Relaxed structures: Zn0.375Cd0.625Se/Zn0.5625Cd0.4375Se0.625Te0.375 on InP(001)

Each layer is strained to the substrate's lattice, and an alloy is one quasirandom cell.

Bulk Zn0.5625Cd0.4375Se0.625Te0.375, strained in its (001) plane (7 Cd, 10 Se, 6 Te and 9 Zn atoms), relaxed in r2SCAN+rVV10:
32
Lattice="8.3226 0 0 0 8.3226 0 0 0 12.3183" pbc="T T T"
Zn 4.129 4.308 0.829
Zn 4.106 8.193 0.803
Cd 0.063 4.208 0.934
Zn 0.075 8.283 0.885
Se 2.109 8.184 2.25
Te 6.225 8.295 2.347
Se 2.231 4.325 2.411
Te 6.125 4.183 2.531
Cd 2.179 2.042 3.761
Zn 2.106 6.319 3.86
Zn 6.126 2.005 3.956
Zn 6.238 6.315 4.026
Se 0.039 6.356 5.283
Se 4.133 6.37 5.299
Se 4.219 1.948 5.448
Te 8.257 2.004 5.437
Cd 4.193 4.206 6.801
Zn 8.296 8.181 6.932
Zn 4.185 8.261 6.852
Cd 8.267 4.327 6.962
Se 2.113 8.246 8.184
Se 6.195 8.151 8.316
Se 2.121 4.192 8.4
Se 6.17 4.303 8.551
Cd 2.118 1.991 9.801
Cd 6.192 2 9.854
Cd 2.213 6.291 9.96
Zn 6.105 6.296 9.978
Te 8.235 6.336 11.49
Te 0.024 1.994 11.604
Se 4.251 6.254 11.623
Te 4.123 2.088 11.727

A superlattice of the two layers (24 Cd, 39 Se, 9 Te and 24 Zn atoms), relaxed in r2SCAN:
96
Lattice="8.3226 0 0 0 8.3226 0 0 0 36.5008" pbc="T T T"
Cd 4.166 0.013 0.806
Cd 4.167 4.143 0.753
Cd 0.025 4.227 0.805
Zn 0.029 8.285 0.77
Se 1.97 0.096 2.273
Se 6.382 0.083 2.254
Se 2.11 4.058 2.406
Se 6.242 4.062 2.391
Zn 2.047 2.041 3.798
Zn 6.292 2.035 3.784
Cd 2.054 6.28 3.809
Cd 6.283 6.278 3.809
Se 4.172 1.94 5.111
Se 0.006 2.068 5.238
Se 4.168 6.336 5.345
Se 0.007 6.229 5.444
Zn 0.009 0.034 6.684
Zn 4.167 0.037 6.686
Zn 0.006 4.101 6.69
Cd 4.164 4.072 6.698
Se 2.083 0.016 8.032
Se 6.253 0.015 8.024
Se 1.96 4.152 8.162
Se 6.37 4.153 8.155
Cd 2.017 2.037 9.716
Cd 6.301 2.036 9.702
Cd 2.021 6.293 9.722
Cd 6.299 6.294 9.711
Se 4.164 2.091 11.213
Se 4.165 6.233 11.271
Se 8.312 1.956 11.391
Se 8.314 6.372 11.451
Cd 4.166 0.031 12.835
Zn 8.302 0.041 12.916
Cd 4.172 4.128 12.865
Cd 8.302 4.134 12.877
Se 1.995 0.127 14.338
Se 6.311 0.129 14.38
Se 2.082 4.044 14.463
Se 6.23 4.043 14.512
Cd 2.063 6.285 15.831
Zn 2.095 2.05 15.889
Cd 6.229 6.288 15.885
Zn 6.218 2.048 15.952
Se 0.028 1.974 17.261
Se 4.12 2.083 17.343
Se 0.007 6.335 17.443
Se 4.124 6.246 17.466
Zn 4.074 0.023 18.75
Zn 0.082 0.038 18.788
Cd 0.052 4.099 18.833
Zn 4.071 4.163 18.789
Se 2.089 8.26 20.202
Te 6.225 0.028 20.257
Te 6.113 4.146 20.439
Se 2.186 4.27 20.364
Cd 2.151 2.047 21.792
Zn 2.102 6.325 21.753
Zn 6.12 2.01 21.924
Zn 6.231 6.32 21.886
Se 0.026 6.365 23.192
Se 4.136 6.374 23.203
Se 4.222 1.955 23.422
Te 8.226 2.017 23.434
Cd 4.195 4.233 24.75
Zn 4.184 8.246 24.797
Cd 8.268 4.366 24.919
Zn 8.29 8.174 24.88
Se 2.114 8.24 26.135
Se 6.188 8.145 26.272
Se 2.125 4.192 26.359
Se 6.169 4.303 26.512
Cd 2.13 1.985 27.768
Cd 6.194 1.995 27.824
Cd 2.213 6.291 27.925
Zn 6.1 6.294 27.937
Te 8.231 6.347 29.442
Te 0.032 1.964 29.579
Se 4.254 6.265 29.587
Te 4.133 2.087 29.718
Zn 4.138 4.329 31.125
Zn 4.129 8.186 31.118
Cd 0.062 4.207 31.181
Zn 0.072 8.257 31.202
Se 2.118 8.136 32.557
Se 2.219 4.354 32.668
Te 6.232 8.27 32.698
Te 6.151 4.225 32.813
Cd 2.191 2.054 33.957
Zn 6.141 2.05 34.223
Zn 2.102 6.282 34.213
Zn 6.268 6.291 34.415
Te 8.304 2.006 35.661
Se 4.202 2.056 35.658
Se 4.129 6.267 35.667
Se 0.069 6.353 35.715
